Relaxed structures from a DFT study of the Al vacancy at the threading screw (c-type) dislocation in AlN (P63mc)

They can include metastable forms and reference structures, such as a clean host or a free molecule. Learned potentials proposed many of the starting structures, and made any amorphous part.

The defect in the dipole's cell (Al335N336, charge +3), relaxed in r2SCAN:
671
Lattice="17.0646 -18.8737 2.4891 20.2065 18.8737 -2.4891 0 0 9.9566" pbc="T T T"
N 26.633 11.655 -1.405
N 17.349 11.715 -1.309
N 15.787 14.407 -1.286
N 20.445 11.701 -1.19
N 23.545 11.684 -1.223
N 18.886 14.42 -1.072
Al 14.229 9.92 -1.008
N 21.995 14.404 -1.027
Al 26.664 9.849 -0.864
Al 15.801 7.244 -0.814
Al 25.118 7.164 -0.751
Al 17.342 9.916 -0.753
Al 15.771 12.6 -0.806
N 20.433 17.11 -0.763
Al 23.559 9.873 -0.684
Al 25.109 12.561 -0.659
Al 17.347 4.517 -0.553
Al 18.899 7.205 -0.643
Al 22.009 7.183 -0.622
Al 20.449 9.892 -0.644
Al 18.887 12.597 -0.601
Al 22 12.58 -0.557
Al 20.455 4.498 -0.472
Al 23.571 4.475 -0.536
Al 17.315 15.275 -0.473
Al 20.438 15.276 -0.362
Al 18.894 1.812 -0.236
Al 22.01 1.799 -0.236
N 34.366 1.811 -0.205
N 4.91 4.516 -0.09
Al 1.788 0.882 0.118
Al 4.865 0.881 0.121
N 9.219 2.121 0.094
N 7.977 4.631 0.124
Al 26.578 -0.952 0.235
Al 14.097 -0.883 0.201
Al 35.961 0.879 0.176
N 32.83 4.484 0.239
Al 7.882 0.935 0.287
N 31.2 1.804 0.269
Al 32.865 0.863 0.377
Al 10.863 1.415 0.392
N 9.597 7.235 0.411
Al 15.758 -3.579 0.506
Al 25.083 -3.591 0.51
Al 6.443 3.611 0.498
N 11.034 -4.526 0.607
N 11.116 4.515 0.619
N 11.159 9.935 0.552
N 29.782 -4.499 0.694
N 29.735 4.486 0.7
Al 12.632 -3.579 0.838
Al 29.611 -1.158 0.774
Al 7.982 6.372 0.822
N 12.702 7.223 0.772
Al 26.622 -6.286 0.886
Al 28.121 -3.685 0.939
Al 9.424 3.763 0.924
N 28.191 7.173 0.883
N 14.253 9.937 0.894
N 12.7 1.867 1.029
Al 31.352 3.594 0.992
N 26.636 9.863 1.037
N 7.958 -4.531 1.081
N 28.126 1.895 1.06
N 14.245 4.527 1.107
N 26.62 4.503 1.122
N 15.805 7.22 1.088
N 17.351 9.928 1.149
N 15.792 12.658 1.096
Al 11.126 -6.326 1.192
N 31.295 -1.818 1.151
Al 11.109 6.334 1.179
N 25.087 7.178 1.151
N 23.544 9.889 1.219
N 25.093 12.589 1.243
Al 9.569 -9.025 1.332
Al 29.736 -6.27 1.292
N 9.478 -1.862 1.295
Al 29.781 6.275 1.292
N 18.897 7.194 1.259
N 21.997 7.18 1.28
Al 12.671 9.03 1.327
N 20.448 9.901 1.258
N 18.898 12.622 1.299
N 21.996 12.603 1.344
N 4.891 -4.486 1.366
Al 29.768 1.29 1.385
N 17.333 4.478 1.35
N 20.444 4.474 1.431
N 23.549 4.463 1.366
N 17.336 15.329 1.424
Al 12.653 3.66 1.529
Al 28.221 8.96 1.476
Al 14.212 11.733 1.491
N 20.442 15.309 1.537
Al 8 -6.35 1.575
Al 9.542 -3.732 1.582
Al 31.258 -3.584 1.62
N 6.436 -1.778 1.564
N 15.726 1.75 1.585
N 25.116 1.756 1.554
Al 28.196 3.661 1.567
Al 14.225 6.349 1.576
Al 26.658 6.294 1.645
Al 15.778 9.03 1.631
N 3.347 -1.771 1.696
N 34.356 -1.75 1.671
Al 11.031 -0.99 1.738
N 18.875 1.771 1.666
N 22 1.765 1.666
Al 25.102 8.969 1.725
Al 26.649 11.635 1.679
Al 17.332 6.31 1.819
Al 18.885 9.005 1.809
Al 21.997 8.985 1.84
Al 17.32 11.721 1.768
Al 15.733 14.437 1.786
Al 6.452 -3.627 1.94
Al 15.767 3.613 1.926
Al 25.113 3.592 1.939
Al 20.444 6.296 1.912
Al 23.555 6.281 1.855
Al 20.437 11.693 1.887
Al 23.549 11.675 1.855
N 17.301 -0.928 1.986
N 20.423 -0.924 1.971
N 23.524 -0.934 1.986
N 1.799 0.923 2.021
N 4.916 0.925 2.027
Al 18.871 14.395 2.007
Al 21.993 14.378 2.049
Al 3.345 -3.607 2.099
N 14.111 -0.988 2.113
N 26.545 -0.935 2.083
N 10.885 0.792 2.067
N 35.948 0.923 2.072
Al 18.888 3.606 2.073
Al 22.002 3.596 2.078
Al 7.937 -0.922 2.24
N 7.994 0.915 2.16
Al 14.142 0.916 2.213
Al 26.671 0.91 2.186
N 18.868 -3.612 2.26
N 21.988 -3.611 2.269
Al 32.739 -0.994 2.336
N 29.264 -0.296 2.334
Al 17.322 0.913 2.331
Al 23.562 0.905 2.329
N 32.818 0.892 2.252
Al 20.43 17.072 2.307
N 18.863 -14.378 2.355
N 20.429 -6.295 2.441
N 15.75 -3.624 2.402
N 25.105 -3.606 2.412
Al 1.787 -0.912 2.405
Al 4.892 -0.917 2.366
Al 35.931 -0.918 2.412
Al 20.444 0.91 2.358
N 6.493 3.611 2.405
N 15.741 -14.386 2.46
N 17.31 -11.698 2.534
N 20.426 -11.677 2.499
N 18.87 -8.994 2.53
N 17.313 -6.308 2.499
N 23.551 -6.289 2.533
N 23.528 -11.628 2.618
N 15.758 -9.021 2.645
N 21.984 -8.97 2.559
N 14.19 -11.704 2.715
N 25.111 -8.956 2.74
N 14.211 -6.36 2.702
N 12.657 -3.732 2.717
Al 15.783 -1.779 2.74
Al 18.882 -1.782 2.662
Al 21.983 -1.78 2.667
Al 3.354 1.782 2.7
N 8.051 6.306 2.725
N 26.671 -6.251 2.79
N 28.217 -3.533 2.795
Al 25.057 -1.77 2.768
Al 34.402 1.738 2.848
Al 6.46 1.781 2.792
N 9.595 3.589 2.808
Al 17.318 -15.299 2.908
Al 20.416 -15.29 2.877
N 12.642 -9.015 2.901
Al 20.435 -4.478 2.91
N 31.287 3.504 2.892
N 11.085 -11.701 3.022
Al 17.338 -4.491 2.973
Al 23.541 -4.471 2.99
Al 28.118 -1.66 3.019
Al 4.917 4.488 2.984
Al 14.22 -15.305 3.086
Al 18.876 -12.597 3.052
Al 21.973 -12.571 3.094
Al 20.431 -9.882 3.117
Al 18.885 -7.189 3.076
Al 21.984 -7.167 3.099
N 11.09 -6.324 3.094
Al 9.641 1.73 3.053
N 11.166 6.282 3.08
Al 15.774 -12.608 3.16
Al 17.333 -9.908 3.158
Al 23.526 -9.844 3.23
N 9.536 -9.009 3.232
Al 15.795 -7.228 3.206
N 29.777 -6.208 3.192
Al 14.263 -4.574 3.196
N 29.736 0.823 3.224
Al 8.001 4.497 3.242
N 29.746 6.236 3.192
N 12.71 9.005 3.227
Al 14.228 -9.918 3.343
Al 25.093 -7.149 3.276
Al 26.642 -4.432 3.269
Al 12.854 -2.009 3.262
Al 32.875 4.439 3.327
Al 12.674 -12.611 3.414
N 9.466 -3.756 3.443
Al 31.4 1.694 3.376
N 12.719 3.532 3.44
N 28.198 8.954 3.378
N 14.254 11.727 3.387
Al 26.639 -9.84 3.481
Al 12.687 -7.232 3.491
N 7.962 -6.34 3.474
N 31.3 -3.42 3.543
N 28.192 3.532 3.468
N 26.646 6.249 3.547
N 14.256 6.301 3.472
Al 9.574 7.217 3.483
N 15.802 9.011 3.53
Al 11.124 -9.918 3.641
Al 28.191 -7.136 3.594
N 11.087 -1.363 3.562
N 25.094 8.964 3.627
Al 11.13 9.936 3.629
N 26.646 11.664 3.581
Al 11.146 -4.555 3.699
Al 11.11 4.511 3.694
N 17.348 6.285 3.719
N 18.894 8.998 3.71
N 21.996 8.983 3.742
N 17.339 11.729 3.668
N 15.767 14.474 3.685
Al 29.705 -4.41 3.773
N 6.438 -3.588 3.845
N 15.8 3.572 3.823
N 25.101 3.551 3.839
Al 29.79 4.451 3.782
N 20.447 6.279 3.813
N 23.546 6.261 3.756
N 20.443 11.706 3.789
N 23.549 11.691 3.758
Al 9.568 -7.233 3.854
Al 12.67 7.228 3.857
N 18.882 14.429 3.91
N 3.34 -3.574 3.999
N 18.898 3.578 3.972
N 22 3.569 3.978
Al 28.23 7.157 3.963
Al 14.224 9.932 3.968
N 22.001 14.408 3.952
Al 9.429 -2.026 4.104
N 7.978 -0.91 4.113
N 14.212 0.849 4.124
N 26.692 0.868 4.072
Al 26.669 9.855 4.116
Al 7.972 -4.604 4.194
N 32.748 -0.881 4.246
N 17.347 0.876 4.228
N 23.574 0.873 4.229
Al 28.277 1.78 4.228
Al 26.684 4.468 4.212
Al 14.247 4.55 4.163
Al 15.788 7.23 4.161
Al 25.118 7.169 4.231
Al 17.333 9.921 4.221
Al 15.764 12.638 4.16
N 20.444 17.117 4.21
N 1.789 -0.881 4.305
N 4.907 -0.886 4.266
N 35.928 -0.875 4.308
N 20.456 0.881 4.258
Al 18.893 7.206 4.333
Al 20.446 9.895 4.334
Al 23.559 9.878 4.296
Al 25.117 12.57 4.318
Al 4.897 -4.513 4.443
Al 12.808 1.959 4.437
Al 17.341 4.514 4.426
Al 23.572 4.481 4.444
Al 22.007 7.187 4.357
Al 18.883 12.603 4.377
Al 22.001 12.583 4.421
Al 20.454 4.5 4.507
Al 17.318 15.305 4.502
N 15.847 -1.824 4.636
N 18.914 -1.812 4.563
N 22.033 -1.804 4.57
Al 31.195 -1.814 4.614
N 3.384 1.803 4.6
Al 15.796 1.819 4.627
Al 25.159 1.785 4.627
Al 20.443 15.281 4.613
Al 6.459 -1.829 4.676
N 25.191 -1.787 4.672
Al 34.347 -1.795 4.721
N 6.564 1.797 4.693
Al 18.903 1.813 4.738
Al 22.023 1.801 4.739
N 17.312 -15.271 4.808
N 20.435 -15.264 4.779
N 20.454 -4.497 4.812
Al 3.347 -1.811 4.774
N 34.357 1.787 4.751
N 17.338 -4.516 4.873
N 23.59 -4.482 4.893
N 28.48 -1.675 4.868
N 4.951 4.493 4.889
N 14.188 -15.294 4.982
N 18.879 -12.583 4.953
N 22.001 -12.569 4.997
N 20.443 -9.883 5.019
N 18.887 -7.199 4.978
N 22.01 -7.179 5.002
N 15.755 -12.598 5.061
N 17.326 -9.909 5.06
N 23.565 -9.864 5.131
N 15.783 -7.247 5.108
N 14.271 -4.629 5.097
N 13.031 -2.118 5.068
Al 17.388 -0.88 5.075
Al 20.471 -0.883 5.051
Al 23.593 -0.878 5.076
Al 1.809 0.883 5.094
Al 4.944 0.878 5.093
N 9.909 1.712 5.058
N 8.085 4.496 5.128
Al 17.308 -17.1 5.215
N 14.2 -9.92 5.246
N 25.142 -7.158 5.177
N 26.751 -4.427 5.165
Al 26.797 -0.887 5.152
Al 8.146 0.887 5.19
Al 35.958 0.874 5.152
N 32.806 4.446 5.226
N 12.637 -12.627 5.316
Al 18.903 -3.584 5.339
Al 22.01 -3.575 5.346
Al 14.37 -0.931 5.254
N 31.187 1.713 5.251
Al 18.874 -14.398 5.432
N 26.681 -9.867 5.381
N 12.651 -7.231 5.395
Al 11.389 -1.412 5.371
Al 32.858 0.869 5.369
N 9.616 7.216 5.38
Al 15.764 -14.415 5.535
N 11.091 -9.925 5.542
N 28.248 -7.152 5.49
Al 20.443 -6.278 5.52
Al 15.809 -3.608 5.464
Al 25.126 -3.553 5.497
Al 6.487 3.582 5.496
N 11.161 9.924 5.528
Al 17.327 -11.709 5.612
Al 20.431 -11.687 5.576
Al 18.884 -8.992 5.607
Al 21.987 -8.969 5.639
Al 17.342 -6.301 5.575
Al 23.552 -6.26 5.614
N 11.133 -4.51 5.6
N 11.211 4.53 5.581
Al 23.531 -11.664 5.7
Al 15.787 -9.028 5.728
N 29.822 -4.413 5.666
N 29.739 4.451 5.674
Al 14.22 -11.723 5.794
Al 25.097 -8.95 5.817
N 9.545 -7.215 5.755
Al 14.268 -6.367 5.8
Al 9.613 3.585 5.817
Al 8.027 6.311 5.789
N 12.713 7.226 5.755
Al 26.666 -6.221 5.861
Al 12.826 -3.759 5.899
Al 28.254 -3.394 5.861
N 28.2 7.162 5.861
N 14.26 9.93 5.869
Al 12.676 -9.027 5.982
N 9.55 -1.861 6.016
Al 31.312 3.501 5.978
N 26.649 9.872 6.015
Al 11.122 -11.722 6.103
N 8.002 -4.52 6.094
N 28.307 1.669 6.112
N 26.678 4.427 6.109
N 14.289 4.536 6.051
N 15.82 7.225 6.058
N 25.109 7.158 6.131
N 17.36 9.922 6.123
N 15.811 12.636 6.063
Al 11.14 -6.327 6.162
Al 29.857 0.581 6.22
Al 11.121 6.332 6.166
N 18.907 7.195 6.236
N 20.456 9.899 6.236
N 23.555 9.884 6.197
N 25.103 12.594 6.218
Al 9.575 -9.021 6.309
Al 29.74 -6.209 6.261
N 4.91 -4.471 6.346
N 12.769 1.867 6.264
N 23.573 4.447 6.348
N 17.355 4.49 6.327
Al 29.78 6.244 6.269
N 22.009 7.175 6.259
Al 12.677 9.03 6.306
N 18.905 12.619 6.277
N 22.004 12.6 6.321
N 31.226 -1.569 6.449
N 20.459 4.472 6.409
N 17.353 15.333 6.404
Al 9.595 -3.654 6.514
N 25.164 1.714 6.537
N 15.812 1.782 6.525
Al 28.266 3.512 6.531
Al 14.246 6.355 6.547
Al 28.226 8.955 6.453
Al 14.224 11.721 6.461
N 20.454 15.308 6.513
Al 8.021 -6.342 6.561
N 6.519 -1.746 6.58
N 34.389 -1.72 6.624
N 18.902 1.772 6.642
N 22.024 1.757 6.643
Al 12.704 3.738 6.553
Al 26.684 6.249 6.616
Al 15.786 9.029 6.607
Al 31.253 -3.487 6.671
N 3.368 -1.767 6.676
Al 11.211 1 6.707
Al 25.116 8.961 6.7
Al 17.332 11.708 6.744
Al 26.664 11.651 6.654
Al 17.343 6.317 6.798
Al 23.568 6.27 6.833
Al 18.893 9.003 6.786
Al 22.005 8.982 6.817
Al 23.559 11.672 6.831
Al 15.78 14.389 6.772
Al 6.479 -3.609 6.919
Al 15.796 3.631 6.904
Al 25.142 3.561 6.915
Al 20.453 6.294 6.89
Al 20.445 11.689 6.865
N 17.334 -0.924 6.981
N 20.455 -0.927 6.953
N 23.597 -0.941 6.973
N 11.367 -0.782 7.042
N 1.808 0.925 6.994
N 4.939 0.93 6.988
Al 18.902 3.607 7.05
Al 18.887 14.39 6.983
Al 22.002 14.374 7.026
N 17.3 -17.074 7.116
Al 3.356 -3.603 7.078
N 26.816 -1.025 7.061
N 14.256 -0.91 7.126
N 35.951 0.937 7.053
N 8.131 0.991 7.101
Al 22.016 3.59 7.056
N 18.879 -3.613 7.241
N 22.006 -3.614 7.245
Al 8.106 -0.912 7.203
Al 26.716 0.849 7.164
Al 14.311 0.927 7.205
N 32.84 0.996 7.238
N 18.874 -14.385 7.334
Al 4.925 -0.911 7.333
Al 32.867 -0.863 7.313
Al 17.357 0.919 7.319
Al 20.462 0.909 7.337
Al 23.583 0.898 7.315
Al 20.453 17.067 7.291
N 15.735 -14.396 7.437
N 20.435 -6.299 7.42
N 15.756 -3.609 7.37
N 25.136 -3.617 7.387
Al 1.802 -0.91 7.38
Al 35.957 -0.904 7.395
N 6.494 3.625 7.392
N 17.308 -11.699 7.513
N 20.437 -11.687 7.478
N 18.872 -8.997 7.508
N 21.993 -8.984 7.538
N 17.313 -6.305 7.477
N 23.558 -6.291 7.512
N 23.56 -11.672 7.597
N 15.751 -9.008 7.63
Al 18.897 -1.783 7.645
Al 22.015 -1.784 7.643
N 14.181 -11.71 7.696
N 25.117 -8.967 7.714
N 14.199 -6.302 7.703
Al 25.157 -1.781 7.716
Al 3.36 1.783 7.671
Al 6.462 1.782 7.733
N 9.588 3.735 7.696
N 8.034 6.361 7.68
N 26.686 -6.262 7.754
N 12.654 -3.584 7.783
N 28.293 -3.526 7.775
Al 15.79 -1.778 7.755
Al 17.321 -15.302 7.884
Al 20.437 -15.295 7.853
N 12.637 -9.001 7.882
Al 17.333 -4.486 7.946
Al 20.443 -4.479 7.888
Al 34.419 1.779 7.852
N 31.275 3.537 7.877
Al 18.879 -12.599 8.03
N 11.08 -11.709 8.001
Al 23.557 -4.47 7.969
Al 12.609 -1.725 8.025
Al 4.908 4.493 7.966
Al 14.211 -15.319 8.065
Al 15.77 -12.612 8.138
Al 21.987 -12.587 8.073
Al 17.329 -9.904 8.138
Al 20.434 -9.887 8.095
Al 18.884 -7.188 8.054
Al 21.99 -7.174 8.076
N 11.083 -6.276 8.063
N 29.755 0.675 8.128
N 11.157 6.328 8.068
Al 23.539 -9.866 8.202
N 9.54 -8.997 8.21
Al 15.784 -7.205 8.19
Al 25.101 -7.155 8.245
N 29.781 -6.233 8.164
Al 14.249 -4.492 8.216
Al 26.681 -4.443 8.208
Al 28.303 -1.737 8.247
Al 9.393 2.013 8.243
Al 7.984 4.577 8.179
N 29.742 6.238 8.171
N 12.712 9.012 8.206
Al 14.221 -9.916 8.323
Al 31.326 1.742 8.316
Al 32.873 4.453 8.292
Al 12.662 -12.632 8.391
N 9.529 -3.526 8.425
N 28.196 3.501 8.428
N 12.779 3.761 8.414
N 14.284 6.345 8.446
N 28.194 8.95 8.354
N 14.261 11.705 8.362
Al 26.641 -9.853 8.455
Al 12.676 -7.209 8.467
N 7.991 -6.295 8.457
N 31.353 -3.536 8.535
N 11.158 1.368 8.535
N 26.648 6.238 8.517
Al 9.56 7.236 8.464
N 15.814 9.018 8.509
Al 11.122 -9.92 8.619
Al 28.194 -7.149 8.568
N 25.092 8.957 8.6
Al 11.123 9.921 8.608
Al 11.14 -4.504 8.675
Al 11.101 4.56 8.674
N 17.356 6.291 8.701
N 23.549 6.253 8.733
N 18.901 8.995 8.689
N 21.997 8.978 8.719
Al 9.577 -7.219 8.84
Al 29.74 -4.46 8.764
N 6.446 -3.568 8.815
N 25.104 3.529 8.815
N 15.805 3.591 8.809
Al 29.777 4.454 8.754
N 20.45 6.276 8.791
Al 12.678 7.238 8.828
N 29.822 -0.659 8.86
N 18.899 3.577 8.95
Al 28.225 7.156 8.938
N 3.349 -3.575 8.977
N 21.999 3.564 8.955
N 8.039 -0.846 9.115
N 26.659 0.779 9.06
N 14.264 0.914 9.079
Al 28.238 1.759 9.143
Al 12.816 2.031 9.071
Al 8.003 -4.544 9.15
Al 31.42 -1.799 9.227
N 4.904 -0.874 9.23
N 32.941 -0.805 9.192
N 17.333 0.888 9.219
N 20.443 0.879 9.237
N 23.556 0.864 9.212
Al 26.679 4.464 9.179
Al 14.274 4.609 9.163
N 1.8 -0.88 9.281
N 35.972 -0.872 9.295
Al 4.908 -4.511 9.421
Al 9.449 -1.953 9.423
N 18.849 -1.806 9.545
N 21.979 -1.813 9.54
Al 6.457 -1.816 9.621
N 25.083 -1.842 9.606
N 3.336 1.812 9.572
N 6.402 1.825 9.63
Al 15.786 1.832 9.637
Al 25.144 1.773 9.614
Al 3.353 -1.813 9.749
N 15.676 -1.795 9.656
Al 34.413 -1.797 9.728
N 17.315 -15.265 9.784
N 20.437 -15.262 9.754
N 20.424 -4.494 9.789
N 18.876 -12.578 9.93
N 17.288 -4.494 9.851
N 23.549 -4.499 9.87
N 14.199 -15.267 9.962
N 15.756 -12.586 10.038
N 21.993 -12.566 9.974
N 17.315 -9.893 10.038
N 20.433 -9.879 9.996
N 18.867 -7.189 9.956
N 21.989 -7.18 9.976
N 12.331 -1.709 10.029
Al 17.298 -0.876 10.048
Al 20.425 -0.886 10.026
Al 23.53 -0.895 10.042
N 23.547 -9.858 10.102
N 15.748 -7.203 10.087
N 25.11 -7.188 10.147
N 14.158 -4.494 10.102
N 26.656 -4.546 10.11
N 28.107 -2.006 10.126
Al 17.316 -17.093 10.191
N 14.195 -9.909 10.222
N 12.636 -12.615 10.29
Al 18.87 -3.579 10.315
Al 21.981 -3.578 10.324
Al 18.875 -14.394 10.41
N 26.67 -9.86 10.357
N 12.63 -7.214 10.364
Al 15.772 -14.399 10.515
N 11.087 -9.921 10.519
N 28.23 -7.177 10.471
Al 20.427 -6.274 10.496
Al 17.325 -11.698 10.589
Al 20.425 -11.682 10.554
Al 18.875 -8.985 10.584
Al 21.974 -8.965 10.614
Al 17.322 -6.285 10.554
Al 23.531 -6.272 10.588
Al 23.515 -11.645 10.672
Al 15.774 -9.004 10.702
N 9.533 -7.221 10.739
Al 14.219 -11.713 10.769
Al 25.079 -8.961 10.793
Al 14.22 -6.306 10.768
Al 12.672 -9.015 10.957
Al 11.119 -11.719 11.077
N 17.293 -17.066 12.092
